Relaxed crystal structures

ScAsSe (Pnma), relaxed in r2SCAN:
{"group": "Pnma", "cell": {"a": 6.941, "b": 3.717, "c": 9.21}, "sites": [["Sc", "4c", 0.2229, 0.25, 0.164], ["As", "4c", 0.1069, 0.25, 0.4592], ["Se", "4c", 0.076, 0.25, 0.8462]]}

Sb4Te2Se (R-3m), relaxed in r2SCAN:
{"group": "R-3m", "cell": {"a": 4.244, "c": 87.196}, "sites": [["Sb", "6c", 0, 0, 0.0321], ["Sb", "6c", 0, 0, 0.2465], ["Sb", "6c", 0, 0, 0.319], ["Sb", "6c", 0, 0, 0.461], ["Te", "6c", 0, 0, 0.1861], ["Te", "6c", 0, 0, 0.4004], ["Se", "6c", 0, 0, 0.1071]]}

ScAsS (Pnma), relaxed in r2SCAN:
{"group": "Pnma", "cell": {"a": 6.617, "b": 3.506, "c": 10.214}, "sites": [["Sc", "4c", 0.2591, 0.25, 0.1898], ["As", "4c", 0.12, 0.25, 0.468], ["S", "4c", 0.0343, 0.25, 0.8217]]}

LaSbS3 (P21/c), relaxed in r2SCAN:
{"group": "P2_1/c", "cell": {"a": 7.617, "b": 7.5, "c": 10.232, "beta": 111.23}, "sites": [["La", "4e", 0.0296, 0.2399, 0.152], ["Sb", "4e", 0.3959, 0.6501, 0.6962], ["S", "4e", 0.1475, 0.621, 0.1413], ["S", "4e", 0.2373, 0.0456, 0.9959], ["S", "4e", 0.2739, 0.5049, 0.856]]}

LaSbS3 (Pnma), relaxed in r2SCAN:
{"group": "Pnma", "cell": {"a": 7.822, "b": 4.18, "c": 14.527}, "sites": [["La", "4c", 0.4194, 0.25, 0.8532], ["Sb", "4c", 0.1155, 0.25, 0.0762], ["S", "4c", 0.3187, 0.25, 0.2019], ["S", "4c", 0.1742, 0.25, 0.4879], ["S", "4c", 0.0311, 0.25, 0.8437]]}

LaSbS3 (P212121), relaxed in r2SCAN:
{"group": "P2_12_12_1", "cell": {"a": 7.678, "b": 4.415, "c": 14.497}, "sites": [["La", "4a", 0.4216, 0.2515, 0.0987], ["Sb", "4a", 0.1223, 0.3679, 0.3214], ["S", "4a", 0.3226, 0.2677, 0.449], ["S", "4a", 0.1679, 0.2748, 0.7393], ["S", "4a", 0.0344, 0.2605, 0.0933]]}
